Relaxed surfaces of CuSn (P63/mmc)

Miller indices refer to the conventional cell with roughly a = 4.1 Å, c = 5.0 Å. A slab's termination, or an adsorbate's site, needn't be the most stable one. Unless it was free, the lattice is the bulk crystal's, which may come from another functional.

A (11-22) slab with S added as an adsorbate (Cu10SSn10), relaxed in RPBE with the first 11 atoms held:
21
Lattice="6.6598 0 0 0 7.3453 0 0 0 22.4547" pbc="T T F"
Sn 3.125 2.706 6.388
Sn 5.903 1.249 6.609
Cu 0.618 3.433 7.436
Cu 3.835 7.238 7.586
Cu 1.592 1.086 7.976
Sn 4.963 4.675 8.275
Sn 1.579 5.803 8.295
Cu 2.626 3.475 9.145
Cu 5.955 7.16 9.119
Sn 3.599 1.082 9.977
Sn 0.269 2.38 9.977
Cu 4.59 3.391 10.901
Cu 1.217 7.229 10.855
Sn 2.388 4.869 11.487
Sn 5.626 5.741 11.531
Cu 5.615 1.017 11.872
Cu 3.34 7.288 12.396
Cu 6.4 3.337 12.659
Sn 1.117 0.917 13.59
S 1.765 3.584 13.728
Sn 4.172 2.094 13.952

A (11-22) slab with S added as an adsorbate (Cu10SSn10), relaxed in RPBE with the first 11 atoms held:
21
Lattice="6.6598 0 0 0 7.3453 0 0 0 22.4547" pbc="T T F"
Sn 3.125 2.706 6.388
Sn 5.903 1.249 6.609
Cu 0.618 3.433 7.436
Cu 3.835 7.238 7.586
Cu 1.592 1.086 7.976
Sn 4.963 4.675 8.275
Sn 1.579 5.803 8.295
Cu 2.626 3.475 9.145
Cu 5.955 7.16 9.119
Sn 3.599 1.082 9.977
Sn 0.269 2.38 9.977
Cu 1.323 7.163 10.698
Cu 4.555 3.544 10.76
Sn 5.649 6.094 11.489
Sn 2.147 4.646 11.58
Cu 6.448 3.601 12.408
Cu 3.232 7.035 12.473
Cu 4.355 2.185 12.912
Sn 0.699 1.181 13.04
Sn 4.325 4.71 13.79
S 2.968 1.085 14.263
